Relaxed structures: Pna21 BiInO3(100) on P42/mnm SnO2(100)

1 cell of BiInO3(100) on 3 of SnO2(100), with [010] along [01-1]; the film is strained by +2.7% and −4.9% in the plane and +1.1% along its normal. The learned potential PET-MAD placed the film on the substrate, for up to three pairs of terminations. DFT then relaxed up to 6 Å on each side of the interface, with the rest of the substrate held and the rest of the film rigid, and the same atoms of each slab alone.

The interface (14 Bi, 14 In, 90 O and 24 Sn atoms), relaxed in r2SCAN+rVV10:
142
Lattice="3.2048 4.7519 0 -6.4097 4.7519 0 0 0 53.76" pbc="T T F"
O -0.001 1.725 7.037
O -3.206 6.477 7.037
O -0.001 6.477 7.037
Sn -1.603 2.321 8.071
Sn -4.808 7.073 8.071
Sn -1.603 7.073 8.071
O -3.205 3.425 8.931
O 0 3.425 8.931
O -3.205 8.177 8.931
O -4.809 5.725 9.588
O -1.604 5.725 9.588
O 1.601 5.725 9.588
Sn -0.001 0.005 10.473
Sn -3.206 4.757 10.473
Sn -0.001 4.757 10.473
O -4.809 3.822 11.381
O -1.604 3.822 11.381
O 1.601 3.822 11.381
O 0 1.451 11.932
O -3.205 6.203 11.932
O 0 6.203 11.932
Sn -1.602 2.376 12.845
Sn 1.602 2.376 12.845
Sn -1.602 7.128 12.845
O -3.205 3.299 13.769
O 0 3.3 13.769
O -3.205 8.052 13.769
O -4.807 5.676 14.298
O -1.602 5.676 14.298
O 1.602 5.676 14.298
Sn 0 0 15.221
Sn -3.205 4.752 15.221
Sn 0 4.752 15.221
O -4.807 3.828 16.145
O -1.602 3.828 16.145
O 1.602 3.828 16.145
O 0 1.452 16.674
O -3.205 6.204 16.674
O 0 6.204 16.674
Sn -1.602 2.376 17.597
Sn 1.602 2.376 17.597
Sn -1.602 7.128 17.597
O -3.205 3.299 18.521
O 0 3.3 18.521
O -3.205 8.052 18.521
O -4.807 5.676 19.049
O -1.602 5.676 19.049
O 1.602 5.676 19.049
Sn 0 0 19.973
Sn -3.205 4.752 19.973
Sn 0 4.752 19.973
O -4.807 3.82 20.879
O -1.606 3.829 20.887
O 1.606 3.842 20.906
O 0.02 1.463 21.425
O -3.24 6.206 21.421
O 0.017 6.189 21.429
Sn -1.574 2.369 22.339
Sn -1.613 7.106 22.297
Sn 1.585 2.413 22.388
O -3.199 3.258 23.228
O -0.033 3.387 23.265
O -3.181 8.058 23.25
O -1.656 5.685 23.752
O -4.822 5.745 23.857
O 1.69 5.729 23.857
Sn -3.223 4.694 24.626
Sn 0.01 4.881 24.739
Sn -3.194 9.394 24.777
O 1.469 3.71 25.585
O -4.701 3.908 25.682
O -1.661 4.228 25.868
O -0.027 6.426 26.066
O -0.087 0.691 26.645
O -3.329 6.519 27.188
Bi -1.509 2.256 27.366
In -1.39 5.802 27.607
In 1.927 3.545 27.68
Bi -4.722 4.981 27.984
O 0.667 5.196 28.209
O 0.694 2.119 28.735
O -1.977 4.122 28.841
O -3.396 8.898 29.443
O -1.112 6.851 29.546
O -4.138 5.313 30.345
Bi 0.134 4.761 30.396
In -2.982 3.528 30.634
In 0.254 1.163 30.694
O -1.795 1.762 30.908
Bi -2.834 7.02 30.95
O -1.718 5.019 31.697
O 0.747 2.943 31.88
O -0.856 7.693 32.444
O -0.128 0.277 32.666
Bi -1.214 2.178 33.343
O -3.415 6.488 33.4
In 1.866 3.508 33.674
In -1.368 5.88 33.671
Bi -4.429 4.564 34.011
O 0.611 5.271 33.971
O -2.28 4.165 34.675
O 0.382 2.381 34.898
O -1.22 7.129 35.464
O 2.529 4.167 35.684
Bi 0.379 4.56 36.352
O -4.196 5.272 36.387
In 0.235 1.128 36.691
In -2.941 3.51 36.688
O -1.812 1.737 36.962
Bi -2.813 6.933 37.016
O -1.73 5.028 37.695
O 0.747 2.943 37.917
O -0.856 7.693 38.481
O -0.128 0.277 38.703
Bi -1.214 2.178 39.381
O -3.415 6.488 39.438
In 1.866 3.508 39.712
In -1.368 5.88 39.709
Bi -4.429 4.564 40.049
O 0.611 5.271 40.009
O -2.28 4.165 40.713
O 0.382 2.381 40.936
O -1.22 7.129 41.502
O 2.606 4.134 41.694
Bi 0.321 4.574 42.323
O -4.203 5.278 42.43
In 0.204 1.121 42.776
In -2.962 3.486 42.764
O -1.84 1.689 43.022
Bi -2.895 7.018 42.986
O -1.655 4.994 43.605
O 0.831 2.97 43.798
O -0.864 7.75 44.659
O -6.342 4.806 44.769
O -3.37 6.467 45.489
Bi -1.248 2.34 45.608
In 1.764 3.536 45.622
In -1.277 5.771 45.55
Bi -4.453 4.735 46.148
O 0.706 5.371 46.148
O -2.237 4.193 46.54
O 0.597 2.191 46.706

The strained slab of Pna21 BiInO3(100) alone (14 Bi, 14 In and 42 O atoms), relaxed in r2SCAN+rVV10:
70
Lattice="3.2048 4.7519 0 -6.4097 4.7519 0 0 0 33.6" pbc="T T F"
O -3.649 2.73 6.777
O 2.965 4.836 6.828
Bi -1.264 1.94 7.231
O -3.417 6.382 7.346
In 1.966 3.389 7.928
Bi -4.336 4.455 7.912
In -1.391 5.978 7.868
O 0.62 5.228 8.055
O -2.199 4.191 8.744
O 0.286 2.329 8.827
O -1.247 7.13 9.656
O 2.506 4.085 9.875
O -4.197 5.314 10.423
Bi 0.303 4.599 10.487
In 0.222 1.123 10.708
In -2.963 3.539 10.746
O -1.831 1.728 11.02
Bi -2.872 6.974 11.146
O -1.718 4.99 11.794
O 0.735 2.946 11.989
O -0.869 7.696 12.553
O -0.14 0.279 12.775
Bi -1.227 2.181 13.452
O -3.427 6.49 13.509
In 1.853 3.511 13.783
In -1.381 5.883 13.78
Bi -4.441 4.567 14.12
O 0.599 5.274 14.08
O -2.293 4.168 14.784
O 0.369 2.383 15.008
O -1.232 7.131 15.573
O 2.516 4.17 15.793
Bi 0.366 4.563 16.461
O -4.208 5.275 16.496
In 0.222 1.131 16.8
In -2.954 3.512 16.797
O -1.824 1.74 17.07
Bi -2.826 6.936 17.125
O -1.742 5.031 17.803
O 0.735 2.946 18.026
O -0.869 7.696 18.59
O -0.14 0.279 18.812
Bi -1.227 2.181 19.49
O -3.427 6.49 19.547
In 1.853 3.511 19.821
In -1.381 5.883 19.818
O 0.599 5.274 20.118
Bi -4.441 4.567 20.158
O -2.293 4.168 20.822
O 0.369 2.383 21.045
O -1.232 7.131 21.611
O 2.594 4.137 21.803
Bi 0.309 4.577 22.432
O -4.216 5.28 22.539
In 0.192 1.124 22.885
In -2.975 3.489 22.873
O -1.852 1.692 23.131
Bi -2.908 7.02 23.095
O -1.667 4.997 23.714
O 0.819 2.973 23.907
O -0.876 7.753 24.768
O -6.354 4.808 24.878
O -3.382 6.47 25.597
Bi -1.26 2.343 25.717
In 1.752 3.539 25.731
In -1.29 5.773 25.659
Bi -4.466 4.738 26.257
O 0.693 5.373 26.257
O -2.249 4.196 26.649
O 0.584 2.194 26.815
